Relaxed surfaces of Ta3Nb4N8 (P-6m2)

Miller indices refer to the conventional cell with roughly a = 3.0 Å, c = 21.2 Å. A slab's termination, or an adsorbate's site, needn't be the most stable one. Unless it was free, the lattice is the bulk crystal's, which may come from another functional.

A (0001) slab (8 N, 4 Nb and 3 Ta atoms), relaxed in r2SCAN:
15
Lattice="2.9624 0 0 -1.4812 2.5656 0 0 0 34.6638" pbc="T T F"
N 1.481 0.855 7.599
Nb 0 1.71 8.627
N 1.481 0.855 10.198
Nb 0 1.71 11.576
N 1.481 0.855 13.042
Ta 0 1.71 14.452
N 1.481 0.855 15.897
Ta 0 1.71 17.332
N 1.481 0.855 18.767
Ta 0 1.71 20.211
N 1.481 0.855 21.622
Nb 0 1.71 23.088
N 1.481 0.855 24.465
Nb 0 1.71 26.037
N 1.481 0.855 27.064

A (10-10) slab (32 N, 16 Nb and 12 Ta atoms), relaxed in r2SCAN with the first 30 atoms held:
60
Lattice="2.9624 0 0 0 21.1353 0 0 0 23.4519" pbc="T T F"
Ta 0 0 10.016
Ta 0 2.878 10.016
Nb 0 5.758 10.016
Nb 0 8.618 10.016
Nb 0 12.517 10.016
Nb 0 15.377 10.016
Ta 0 18.258 10.016
N 1.481 1.434 10.871
N 1.481 4.292 10.871
N 1.481 7.152 10.871
N 1.481 9.882 10.871
N 1.481 11.253 10.871
N 1.481 13.983 10.871
N 1.481 16.843 10.871
N 1.481 19.701 10.871
Ta 1.481 0 12.581
Ta 1.481 2.878 12.581
Nb 1.481 5.758 12.581
Nb 1.481 8.618 12.581
Nb 1.481 12.517 12.581
Nb 1.481 15.377 12.581
Ta 1.481 18.258 12.581
N 0 1.434 13.436
N 0 4.292 13.436
N 0 7.152 13.436
N 0 9.882 13.436
N 0 11.253 13.436
N 0 13.983 13.436
N 0 16.843 13.436
N 0 19.701 13.436
Ta 1.481 0 7.475
Ta 1.481 2.844 7.483
Nb 1.481 5.701 7.482
Nb 1.481 8.504 7.482
Nb 1.481 12.631 7.482
Nb 1.481 15.435 7.482
Ta 1.481 18.292 7.483
N 0 9.882 7.93
N 0 11.253 7.93
N 0 1.424 8.347
N 0 4.273 8.324
N 0 7.099 8.309
N 0 14.037 8.309
N 0 16.862 8.324
N 0 19.711 8.347
Ta 0 0 15.179
Ta 0 2.858 15.182
Nb 0 5.721 15.191
Nb 0 8.538 15.207
Nb 0 12.598 15.207
Nb 0 15.414 15.191
Ta 0 18.278 15.182
N 1.481 1.432 15.78
N 1.481 4.279 15.783
N 1.481 7.153 15.804
N 1.481 13.983 15.804
N 1.481 16.857 15.783
N 1.481 19.703 15.78
N 1.481 9.944 15.852
N 1.481 11.191 15.852

A (10-14) slab (40 N, 20 Nb and 15 Ta atoms), relaxed in r2SCAN with the first 30 atoms held:
75
Lattice="2.9624 0 0 0 23.495 0 0 0 26.0578" pbc="T T F"
Nb 0 12.339 11.007
N 1.481 10.711 11.168
Ta 1.481 18.639 11.214
Nb 0 1.445 11.422
N 0 16.975 11.357
N 1.481 23.247 11.55
N 0 5.901 11.684
Nb 1.481 8.645 12.066
N 0 7.135 12.283
Ta 0 14.93 12.265
N 1.481 13.284 12.417
Ta 1.481 21.228 12.471
N 0 19.556 12.61
Nb 0 4.018 12.671
N 1.481 2.325 12.8
Nb 1.481 11.218 13.315
N 0 9.591 13.476
Ta 0 17.518 13.522
Nb 1.481 0.324 13.729
N 1.481 15.855 13.665
N 0 22.126 13.858
N 1.481 4.781 13.992
Nb 0 7.524 14.374
N 1.481 6.014 14.591
Ta 1.481 13.809 14.573
N 0 12.164 14.725
Ta 0 20.107 14.779
N 1.481 18.435 14.918
Nb 1.481 2.897 14.979
N 0 1.204 15.108
N 0 9.626 7.426
Nb 1.481 10.85 7.496
Ta 0 17.023 7.789
N 1.481 15.615 7.905
Ta 1.481 23.248 7.984
Nb 0 5.982 8.129
N 0 21.802 8.124
N 1.481 4.562 8.281
Nb 1.481 13.54 8.685
N 0 11.951 8.844
Ta 0 19.766 8.889
Nb 1.481 2.56 9.078
N 1.481 18.115 9.056
N 0 0.869 9.194
N 1.481 7.062 9.189
Nb 0 9.781 9.725
N 1.481 8.255 9.907
Ta 1.481 16.064 10.011
N 0 14.4 10.125
Ta 0 22.34 10.211
N 1.481 20.644 10.314
Nb 1.481 5.119 10.378
N 0 3.41 10.48
Nb 0 10.115 15.586
N 1.481 8.456 15.774
Ta 1.481 16.411 15.785
N 0 14.741 15.93
Nb 0 22.706 16.011
N 1.481 20.989 16.135
N 0 3.638 16.307
Nb 1.481 6.33 16.768
N 0 4.861 16.874
Ta 0 12.667 16.918
N 1.481 11.009 16.991
Ta 1.481 18.955 17.122
N 0 17.267 17.168
N 1.481 23.427 17.408
Nb 0 1.758 17.632
Nb 1.481 8.962 17.806
N 0 7.538 17.877
N 1.481 13.753 18.022
Ta 0 15.293 18
N 0 19.984 18.225
Nb 1.481 21.547 18.224
N 1.481 2.339 18.643

A (10-11) slab (40 N, 20 Nb and 15 Ta atoms), relaxed in r2SCAN with the first 28 atoms held:
75
Lattice="2.9624 0 0 1.4812 21.2904 0 0 0 27.9682" pbc="T T F"
N 2.962 3.436 11.71
Nb 1.481 11.704 11.852
N 2.962 6.276 12.054
Nb 1.481 14.544 12.197
N 2.962 8.985 12.383
N 2.962 10.347 12.549
Ta 1.481 17.403 12.544
N 2.962 13.057 12.878
Ta 1.481 20.26 12.89
Ta 2.962 1.826 13.237
N 2.962 15.896 13.222
Nb 2.962 4.686 13.584
N 2.962 18.733 13.567
N 1.481 0.29 13.912
Nb 2.962 7.525 13.929
N 1.481 3.127 14.257
Nb 2.962 11.395 14.399
N 1.481 5.966 14.601
Nb 2.962 14.235 14.743
N 1.481 8.676 14.93
N 1.481 10.038 15.096
Ta 2.962 17.094 15.091
N 1.481 12.748 15.424
Ta 2.962 19.951 15.437
Ta 1.481 1.517 15.784
N 1.481 15.587 15.769
Nb 1.481 4.377 16.131
N 1.481 18.424 16.113
Ta 1.481 17.906 7.664
Ta 1.481 20.825 7.863
Ta 2.962 2.379 8.18
N 2.962 16.61 8.224
Nb 2.962 5.205 8.518
N 2.962 19.326 8.527
Nb 2.962 7.992 8.834
N 1.481 0.858 8.875
N 1.481 3.694 9.187
Nb 2.962 12.086 9.357
N 1.481 6.5 9.495
N 1.481 9.298 9.488
N 1.481 10.665 9.627
Nb 2.962 14.909 9.62
Ta 2.962 17.736 10.065
N 1.481 13.431 10.3
Ta 2.962 20.568 10.371
Ta 1.481 2.118 10.701
N 1.481 16.198 10.697
Nb 1.481 4.963 11.042
N 1.481 19.052 11.052
Nb 1.481 7.809 11.34
N 2.962 0.595 11.381
N 1.481 21.269 16.441
Nb 1.481 7.212 16.517
N 2.962 2.818 16.784
Nb 1.481 11.079 16.978
N 2.962 5.651 17.182
Nb 1.481 13.943 17.25
N 2.962 8.351 17.543
N 2.962 9.726 17.702
Ta 1.481 16.812 17.684
N 2.962 12.439 17.979
Ta 1.481 19.653 18.008
N 2.962 15.224 18.281
Ta 2.962 1.198 18.353
N 2.962 18.114 18.439
Nb 2.962 4.039 18.733
N 2.962 20.975 18.775
N 1.481 2.517 19.128
Nb 2.962 6.839 19.118
N 1.481 5.355 19.53
Nb 2.962 10.813 19.584
Nb 2.962 13.616 19.725
N 1.481 8.126 19.952
N 1.481 9.384 20.099
N 1.481 12.272 20.273

A (10-12) slab (40 N, 20 Nb and 15 Ta atoms), relaxed in r2SCAN with the first 34 atoms held:
75
Lattice="2.9624 0 0 0 21.7492 0 0 0 29.0374" pbc="T T F"
Nb 1.481 13.531 11.757
N 1.481 20.924 11.791
Nb 0 3.578 11.981
N 0 11.974 12.259
Ta 1.481 16.33 12.436
N 1.481 1.951 12.466
Nb 0 6.358 12.655
N 0 14.754 12.934
N 1.481 4.731 13.14
Ta 1.481 19.126 13.115
Nb 0 10.146 13.575
N 0 17.531 13.608
Ta 1.481 0.174 13.794
N 1.481 7.384 13.784
N 1.481 8.716 14.108
Nb 0 12.925 14.25
N 0 20.319 14.285
Nb 1.481 2.973 14.474
N 1.481 11.369 14.752
Ta 0 15.725 14.929
N 0 1.346 14.959
Nb 1.481 5.752 15.148
N 1.481 14.149 15.427
N 0 4.126 15.634
Ta 0 18.521 15.608
Nb 1.481 9.541 16.068
N 1.481 16.925 16.101
N 0 6.778 16.278
Ta 0 21.318 16.287
N 0 8.111 16.601
Nb 1.481 12.32 16.743
N 1.481 19.713 16.778
Nb 0 2.368 16.967
N 0 10.764 17.245
Ta 1.481 17.351 7.649
N 0 16.008 8.049
Ta 1.481 20.266 8.187
N 0 18.686 8.665
Ta 1.481 1.323 8.836
Nb 0 14.106 9.327
N 0 21.472 9.342
Nb 1.481 4.101 9.511
N 1.481 12.702 9.775
N 0 2.518 9.995
Ta 0 16.921 10.013
Nb 1.481 6.857 10.182
N 1.481 15.342 10.476
N 0 5.283 10.626
Ta 0 19.721 10.64
N 0 8.085 10.937
Nb 1.481 10.872 11.049
N 1.481 18.132 11.143
Ta 0 0.769 11.307
N 0 9.418 11.312
N 1.481 0.743 17.434
Ta 1.481 15.132 17.479
Nb 0 5.136 17.67
N 0 13.463 17.891
Ta 1.481 17.923 18.129
N 1.481 3.514 18.158
N 0 16.338 18.373
Nb 0 8.951 18.555
N 1.481 6.135 18.835
Ta 1.481 20.703 18.807
N 0 19.146 19.049
N 1.481 7.473 19.147
Nb 0 11.688 19.166
Nb 1.481 1.737 19.517
N 0 0.174 19.729
N 1.481 10.097 19.705
Nb 1.481 4.478 20.225
N 0 2.948 20.461
Nb 1.481 8.372 20.991
N 0 5.658 21.205
N 0 6.926 21.375

A (10-13) slab (40 N, 20 Nb and 15 Ta atoms), relaxed in r2SCAN with the first 30 atoms held:
75
Lattice="2.9624 0 0 1.4812 22.4931 0 0 0 26.8149" pbc="T T F"
N 2.962 22.378 11.155
Ta 2.962 17.741 11.287
N 2.962 8.7 11.635
N 1.481 16.119 11.606
Nb 1.481 11.469 11.733
Nb 2.962 4.24 11.831
N 1.481 2.57 12.133
N 2.962 9.989 12.104
Ta 2.962 20.445 12.271
N 1.481 18.804 12.584
Nb 1.481 14.156 12.712
Nb 2.962 6.928 12.81
N 2.962 12.554 13.038
N 1.481 5.257 13.112
Ta 1.481 0.656 13.256
N 1.481 21.5 13.566
Ta 1.481 16.863 13.697
N 1.481 7.822 14.046
N 2.962 15.241 14.017
Nb 2.962 10.591 14.144
Nb 1.481 3.362 14.242
N 2.962 1.692 14.544
N 1.481 9.111 14.515
Ta 1.481 19.567 14.682
N 2.962 17.926 14.995
Nb 2.962 13.278 15.122
Nb 1.481 6.05 15.22
N 1.481 11.676 15.449
N 2.962 4.379 15.522
Ta 1.481 22.271 15.667
Ta 2.962 22.001 7.623
N 1.481 20.588 7.894
Nb 2.962 8.334 8.047
Nb 1.481 15.797 8.015
N 2.962 14.389 8.292
N 1.481 6.999 8.373
Ta 1.481 2.328 8.473
N 2.962 0.712 8.771
N 1.481 9.607 8.89
Ta 1.481 18.622 8.864
N 2.962 17.022 9.19
N 1.481 10.94 9.312
Nb 2.962 12.417 9.313
Nb 1.481 5.111 9.384
N 2.962 3.438 9.705
Ta 1.481 21.313 9.922
N 2.962 19.652 10.186
Nb 2.962 15.057 10.337
Nb 1.481 7.793 10.408
N 1.481 13.424 10.631
N 2.962 6.116 10.696
Ta 2.962 1.533 10.853
N 2.962 20.617 15.963
Ta 2.962 16.008 16.066
N 1.481 14.378 16.377
N 2.962 6.906 16.506
Nb 1.481 9.735 16.542
Nb 2.962 2.49 16.616
N 1.481 0.813 16.921
N 2.962 8.208 16.972
Ta 2.962 18.688 17.134
N 1.481 17.004 17.358
Nb 1.481 12.377 17.584
Nb 2.962 5.126 17.733
N 1.481 3.42 17.921
N 2.962 10.742 17.856
Ta 2.962 21.376 18.086
N 1.481 19.809 18.174
Ta 1.481 15.107 18.37
N 2.962 13.62 18.565
N 1.481 6.178 18.791
Nb 1.481 1.584 18.933
Nb 2.962 8.885 18.918
N 2.962 0.062 19.104
N 1.481 7.429 19.126

A (11-21) slab (56 N, 28 Nb and 21 Ta atoms), relaxed in r2SCAN:
105
Lattice="5.1311 0 0 2.5656 21.1871 0 0 0 25.1473" pbc="T T F"
Nb 4.804 11.907 7.57
N 6.124 10.614 7.711
N 5.823 13.699 7.798
Nb 4.369 15.163 7.898
N 5.836 16.65 8.052
Ta 4.39 18.048 8.086
N 5.833 19.508 8.255
Ta 4.375 20.948 8.282
N 3.264 1.192 8.432
Ta 1.816 2.659 8.457
N 3.252 4.054 8.579
Nb 1.803 5.627 8.621
N 3.228 6.963 8.711
Nb 1.722 8.679 8.651
N 3.418 9.661 8.816
N 3.509 11.022 8.889
Nb 1.782 12.243 9.055
N 3.385 13.753 9.159
Nb 6.827 15.102 9.24
N 3.385 16.566 9.332
Ta 6.815 17.981 9.437
N 3.383 19.423 9.523
Ta 6.815 20.863 9.617
N 0.813 1.114 9.704
Ta 4.246 2.565 9.788
N 0.805 3.978 9.863
Nb 4.237 5.455 9.955
N 5.925 6.894 9.997
Nb 4.226 8.274 10.14
N 6.013 9.572 10.286
N 6.036 10.938 10.497
Nb 4.314 12.194 10.516
N 6.017 13.606 10.648
Nb 4.268 15.019 10.734
N 5.989 16.478 10.845
Ta 4.26 17.888 10.927
N 5.979 19.328 11.032
Ta 4.257 20.765 11.111
N 3.41 1.014 11.213
Ta 1.691 2.46 11.285
N 3.412 3.866 11.381
Nb 1.693 5.341 11.45
N 3.426 6.731 11.544
Nb 1.698 8.175 11.65
N 3.427 9.432 11.755
N 3.454 10.822 11.894
Nb 1.736 12.087 12.037
N 3.443 13.525 12.115
Nb 6.848 14.923 12.217
N 3.412 16.381 12.307
Ta 6.836 17.793 12.396
N 3.406 19.233 12.485
Ta 6.835 20.669 12.574
N 0.841 0.918 12.662
Ta 4.271 2.359 12.751
N 0.846 3.771 12.841
Nb 4.282 5.228 12.93
N 0.877 6.627 13.033
Nb 4.301 8.065 13.111
N 6.019 9.329 13.253
N 5.993 10.719 13.392
Nb 4.264 11.977 13.497
N 5.992 13.421 13.603
Nb 4.259 14.81 13.697
N 5.978 16.285 13.767
Ta 4.256 17.692 13.863
N 5.976 19.138 13.935
Ta 4.257 20.573 14.037
N 3.413 0.824 14.115
Ta 1.694 2.264 14.22
N 3.423 3.673 14.302
Nb 1.703 5.132 14.413
N 3.452 6.546 14.499
Nb 1.748 7.957 14.631
N 3.47 9.214 14.65
N 3.448 10.579 14.861
Nb 1.661 11.877 15.008
N 3.359 13.257 15.15
Nb 6.803 14.697 15.192
N 3.371 16.173 15.284
Ta 6.811 17.587 15.359
N 3.378 19.037 15.444
Ta 6.815 20.476 15.53
N 0.818 0.728 15.625
Ta 4.25 2.171 15.711
N 0.82 3.586 15.816
Nb 4.262 5.049 15.908
N 0.819 6.398 15.989
Nb 4.348 7.908 16.092
N 6.074 9.13 16.259
N 5.984 10.49 16.331
N 5.793 13.189 16.436
Nb 4.288 11.473 16.496
Nb 4.368 14.524 16.527
N 5.818 16.098 16.568
Ta 4.381 17.493 16.691
N 5.829 18.96 16.716
N 3.267 0.644 16.893
Ta 4.375 20.39 16.866
Ta 1.824 2.104 17.061
N 3.271 3.502 17.095
Nb 1.804 4.989 17.25
N 3.257 6.452 17.349
N 3.558 9.538 17.436
Nb 2.239 8.244 17.577

A (10-14) slab (40 N, 20 Nb and 15 Ta atoms), relaxed in r2SCAN with the first 30 atoms held:
75
Lattice="2.9624 0 0 0 23.495 0 0 0 25.9241" pbc="T T F"
Nb 1.481 8.645 10.816
N 0 7.135 11.034
Ta 0 14.93 11.016
N 1.481 13.284 11.168
Ta 1.481 21.228 11.222
Nb 0 4.018 11.422
N 0 19.556 11.361
N 1.481 2.325 11.55
Nb 1.481 11.218 12.066
N 0 9.591 12.226
Ta 0 17.518 12.273
N 1.481 15.855 12.416
Nb 1.481 0.324 12.48
N 0 22.126 12.609
N 1.481 4.781 12.743
Nb 0 7.524 13.124
N 1.481 6.014 13.342
Ta 1.481 13.809 13.324
N 0 12.164 13.476
Ta 0 20.107 13.53
Nb 1.481 2.897 13.729
N 1.481 18.435 13.669
N 0 1.204 13.858
Nb 0 10.097 14.374
N 1.481 8.47 14.534
Ta 1.481 16.398 14.581
N 0 14.734 14.724
Nb 0 22.698 14.788
N 1.481 21.006 14.917
N 0 3.66 15.051
Nb 1.481 13.328 7.564
N 0 11.927 7.687
Ta 0 19.57 7.797
N 1.481 18.127 7.932
Nb 1.481 2.343 7.99
N 0 0.882 8.146
N 1.481 7.004 8.341
N 1.481 8.294 8.422
Nb 0 9.81 8.5
Ta 1.481 16.064 8.696
N 0 14.437 8.857
Ta 0 22.356 8.898
Nb 1.481 5.234 9.038
N 1.481 20.681 9.041
N 0 3.469 9.115
Nb 0 12.355 9.796
N 1.481 10.707 9.911
Ta 1.481 18.636 10.017
N 0 16.95 10.119
Nb 0 1.44 10.214
N 1.481 23.204 10.306
N 0 5.871 10.442
Nb 1.481 6.444 15.429
Ta 0 12.714 15.59
N 0 4.885 15.689
N 1.481 11.064 15.736
Ta 1.481 18.992 15.79
N 0 17.316 15.937
Nb 0 1.758 16.058
N 1.481 0.072 16.188
Nb 1.481 8.947 16.738
N 0 7.286 16.842
Ta 0 15.263 16.927
N 1.481 13.583 16.979
N 0 19.82 17.169
Nb 1.481 21.517 17.156
N 1.481 2.535 17.44
Nb 0 5.274 17.677
N 0 10.088 17.837
Ta 1.481 11.586 17.797
N 1.481 3.837 17.863
N 1.481 16.331 18.03
Ta 0 17.88 18.016
Nb 1.481 0.582 18.259
N 0 22.547 18.273

A (11-22) slab (56 N, 28 Nb and 21 Ta atoms), relaxed in r2SCAN:
105
Lattice="5.1311 0 0 0 21.3419 0 0 0 25.0365" pbc="T T F"
Nb 1.862 5.588 7.656
N 0.899 16.863 7.689
N 3.326 6.932 7.805
Nb 1.819 8.347 7.838
Ta 4.555 18.014 7.845
N 3.449 9.636 7.961
N 3.148 10.88 7.957
N 0.666 19.646 8.13
Ta 4.359 21.078 8.256
Nb 1.969 12.346 8.409
N 0.687 1.173 8.49
Ta 4.35 2.592 8.625
N 3.309 13.874 8.679
N 0.748 4.063 8.805
Nb 1.752 15.241 8.783
Nb 4.263 5.462 9.012
N 3.386 16.77 9.048
N 0.886 6.83 9.101
Ta 1.726 18.091 9.243
Nb 4.296 8.265 9.29
N 0.835 9.544 9.382
N 3.378 19.516 9.405
N 0.82 10.948 9.505
Ta 1.674 20.928 9.577
N 3.384 1.009 9.77
Nb 4.27 12.211 9.802
N 0.838 13.669 9.925
Ta 1.693 2.434 9.952
N 3.399 3.825 10.223
Nb 4.258 15.04 10.188
Nb 1.696 5.264 10.45
N 0.862 16.491 10.476
N 3.44 6.665 10.645
Ta 4.266 17.885 10.677
Nb 1.717 8.104 10.775
N 3.434 9.359 10.917
N 0.857 19.307 10.896
N 3.43 10.748 11.109
Ta 4.256 20.724 11.065
N 0.855 0.8 11.265
Nb 1.716 12 11.273
Ta 4.266 2.231 11.458
N 3.449 13.425 11.472
N 0.851 3.618 11.675
Nb 1.708 14.829 11.673
Nb 4.276 5.072 11.911
N 3.42 16.276 11.907
N 0.875 6.471 12.095
Ta 1.713 17.673 12.137
Nb 4.292 7.91 12.27
N 3.412 19.105 12.33
N 0.898 9.156 12.436
Ta 1.709 20.519 12.518
N 0.898 10.541 12.6
N 3.412 0.592 12.706
Nb 4.292 11.787 12.766
Ta 1.713 2.024 12.899
N 0.875 13.226 12.942
N 3.42 3.421 13.13
Nb 4.276 14.625 13.125
Nb 1.708 4.868 13.363
N 0.851 16.079 13.362
N 3.449 6.272 13.565
Ta 4.266 17.466 13.578
Nb 1.716 7.697 13.763
N 0.855 18.897 13.772
N 3.43 8.949 13.928
Ta 4.256 20.315 13.971
N 0.857 0.39 14.141
N 3.434 10.338 14.12
Nb 1.717 11.593 14.261
Ta 4.266 1.812 14.36
N 3.44 13.032 14.392
N 0.862 3.206 14.561
Nb 1.696 14.433 14.586
Nb 4.258 4.657 14.848
N 3.399 15.872 14.814
N 0.838 6.028 15.111
Ta 1.693 17.263 15.085
Nb 4.27 7.486 15.234
N 3.384 18.688 15.267
N 0.82 8.749 15.532
Ta 1.674 20.111 15.46
N 3.378 0.181 15.631
N 0.835 10.153 15.654
Nb 4.296 11.432 15.746
Ta 1.726 1.606 15.794
N 0.886 12.867 15.935
N 3.386 2.927 15.988
Nb 4.263 14.236 16.024
N 0.748 15.634 16.231
Nb 1.752 4.456 16.254
N 3.309 5.823 16.357
Ta 4.35 17.105 16.411
N 0.687 18.524 16.547
Nb 1.969 7.351 16.628
Ta 4.359 19.961 16.78
N 0.666 0.052 16.906
N 3.148 8.817 17.08
N 3.449 10.061 17.076
Ta 4.555 1.683 17.192
Nb 1.819 11.35 17.198
N 3.326 12.765 17.231
N 0.899 2.834 17.347
Nb 1.862 14.109 17.381

A (11-22) slab (56 N, 28 Nb and 21 Ta atoms), relaxed in r2SCAN:
105
Lattice="5.1311 0 0 0 21.3419 0 0 0 26.4447" pbc="T T F"
N 1.007 10.926 7.495
Nb 4.575 11.784 7.678
N 0.674 13.581 8.037
Nb 4.371 14.945 8.18
N 0.703 16.433 8.433
Ta 4.392 17.82 8.577
N 0.704 19.258 8.838
N 3.58 10.609 8.946
Ta 4.374 20.693 8.961
Nb 1.781 11.906 9.087
N 0.698 0.764 9.211
Ta 4.382 2.227 9.336
N 3.383 13.419 9.314
Nb 1.693 14.783 9.506
N 0.687 3.612 9.553
Nb 4.368 5.173 9.704
N 3.381 16.252 9.705
N 0.656 6.518 9.896
Nb 4.362 8.228 9.943
Ta 1.688 17.647 9.91
N 3.385 19.084 10.1
N 0.892 9.222 10.235
Ta 1.685 20.511 10.289
N 3.378 0.597 10.472
N 0.926 10.54 10.482
Nb 4.299 11.768 10.561
Ta 1.68 2.04 10.658
N 3.373 3.446 10.833
N 0.882 13.2 10.797
Nb 1.674 4.908 11.031
Nb 4.273 14.591 10.991
N 3.365 6.319 11.177
N 0.857 16.05 11.21
Nb 1.675 7.713 11.405
Ta 4.261 17.448 11.391
N 3.453 8.985 11.611
N 0.849 18.879 11.595
Ta 4.258 20.307 11.771
N 3.469 10.332 11.897
N 0.846 0.39 11.97
Ta 4.258 1.829 12.142
Nb 1.754 11.587 12.089
N 0.848 3.226 12.336
N 3.446 13.017 12.263
Nb 4.259 4.69 12.513
Nb 1.72 14.397 12.458
N 0.863 6.073 12.701
N 3.414 15.845 12.658
Ta 1.706 17.249 12.846
Nb 4.272 7.501 12.886
N 3.408 18.681 13.036
N 0.847 8.75 13.109
Ta 1.705 20.108 13.222
N 0.847 10.125 13.335
N 3.408 0.193 13.409
Ta 1.706 1.626 13.598
Nb 4.272 11.374 13.558
N 0.863 12.802 13.743
N 3.414 3.029 13.787
Nb 4.259 14.185 13.931
Nb 1.72 4.477 13.987
N 0.848 15.649 14.108
N 3.446 5.858 14.181
Ta 4.258 17.046 14.303
Nb 1.754 7.288 14.356
N 3.469 8.542 14.548
N 0.846 18.484 14.474
Ta 4.258 19.909 14.674
N 3.453 9.89 14.834
N 0.849 21.337 14.849
Nb 1.675 11.162 15.04
Ta 4.261 1.427 15.054
N 0.857 2.824 15.235
N 3.365 12.555 15.268
Nb 1.674 13.967 15.414
Nb 4.273 4.283 15.454
N 0.882 5.674 15.648
N 3.373 15.428 15.612
Ta 1.68 16.834 15.787
Nb 4.299 7.107 15.884
N 0.926 8.335 15.963
N 3.378 18.277 15.972
N 0.892 9.653 16.21
Ta 1.685 19.706 16.155
N 3.385 21.133 16.345
Ta 1.688 1.228 16.535
Nb 4.362 10.647 16.501
N 0.656 12.357 16.549
N 3.381 2.622 16.74
Nb 4.368 13.701 16.741
Nb 1.693 4.091 16.939
N 0.687 15.263 16.891
N 3.383 5.456 17.131
Ta 4.382 16.648 17.109
N 0.698 18.11 17.233
Nb 1.781 6.969 17.358
N 3.58 8.266 17.498
Ta 4.374 19.524 17.484
N 0.704 20.959 17.607
Ta 4.392 1.055 17.868
N 0.703 2.442 18.012
Nb 4.371 3.929 18.264
N 0.674 5.294 18.407
Nb 4.575 7.091 18.767
N 1.007 7.949 18.949

A (11-20) slab (56 N, 28 Nb and 21 Ta atoms), relaxed in r2SCAN:
105
Lattice="5.1311 0 0 0 21.1353 0 0 0 23.7873" pbc="T T F"
Nb 1.887 8.571 7.477
N 3.397 9.91 7.452
N 3.397 11.225 7.452
Nb 1.887 12.565 7.477
Ta 1.82 0 7.589
Ta 1.825 2.859 7.578
N 3.286 4.262 7.637
Nb 1.81 5.739 7.56
N 3.309 7.11 7.587
N 3.309 14.025 7.587
Nb 1.81 15.396 7.56
N 3.286 16.874 7.637
Ta 1.825 18.276 7.578
N 3.292 1.426 7.658
N 3.292 19.709 7.658
N 0.854 9.867 8.783
N 0.854 11.269 8.783
Ta 4.263 0 8.938
N 0.825 1.432 8.934
Ta 4.254 2.872 8.934
N 0.827 4.277 8.925
Nb 4.267 5.743 8.929
N 0.842 7.15 8.883
Nb 4.279 8.59 8.894
Nb 4.279 12.545 8.894
N 0.842 13.985 8.883
Nb 4.267 15.392 8.929
N 0.827 16.859 8.925
Ta 4.254 18.263 8.934
N 0.825 19.703 8.934
Ta 1.703 0 10.43
N 3.422 1.434 10.442
Ta 1.702 2.876 10.425
N 3.424 4.285 10.434
Nb 1.707 5.757 10.418
N 3.44 7.161 10.417
Nb 1.711 8.605 10.388
N 3.431 9.867 10.378
N 3.431 11.268 10.378
Nb 1.711 12.531 10.388
N 3.44 13.975 10.417
Nb 1.707 15.378 10.418
N 3.424 16.851 10.434
Ta 1.702 18.259 10.425
N 3.422 19.702 10.442
Ta 4.282 0 11.894
N 0.852 1.435 11.894
Ta 4.281 2.877 11.894
N 0.853 4.29 11.894
Nb 4.285 5.758 11.894
N 0.872 7.166 11.894
Nb 4.29 8.617 11.894
N 0.902 9.872 11.894
N 0.902 11.263 11.894
Nb 4.29 12.518 11.894
N 0.872 13.969 11.894
Nb 4.285 15.377 11.894
N 0.853 16.845 11.894
Ta 4.281 18.258 11.894
N 0.852 19.7 11.894
N 3.422 1.434 13.345
N 3.422 19.702 13.345
Ta 1.703 0 13.358
Ta 1.702 2.876 13.363
N 3.424 4.285 13.353
Nb 1.707 5.757 13.37
N 3.44 7.161 13.37
Nb 1.711 8.605 13.4
N 3.431 9.867 13.41
N 3.431 11.268 13.41
Nb 1.711 12.531 13.4
N 3.44 13.975 13.37
Nb 1.707 15.378 13.37
N 3.424 16.851 13.353
Ta 1.702 18.259 13.363
Ta 4.263 0 14.85
N 0.825 1.432 14.853
Ta 4.254 2.872 14.854
N 0.827 4.277 14.862
Nb 4.267 5.743 14.859
N 0.842 7.15 14.904
Nb 4.279 8.59 14.893
Nb 4.279 12.545 14.893
N 0.842 13.985 14.904
Nb 4.267 15.392 14.859
N 0.827 16.859 14.862
Ta 4.254 18.263 14.854
N 0.825 19.703 14.853
N 0.854 9.867 15.004
N 0.854 11.269 15.004
N 3.292 1.426 16.129
N 3.292 19.709 16.129
Ta 1.82 0 16.198
Ta 1.825 2.859 16.209
N 3.286 4.262 16.15
Nb 1.81 5.739 16.227
N 3.309 7.11 16.201
N 3.309 14.025 16.201
Nb 1.81 15.396 16.227
N 3.286 16.874 16.15
Ta 1.825 18.276 16.209
Nb 1.887 8.571 16.31
N 3.397 9.91 16.335
N 3.397 11.225 16.335
Nb 1.887 12.565 16.31
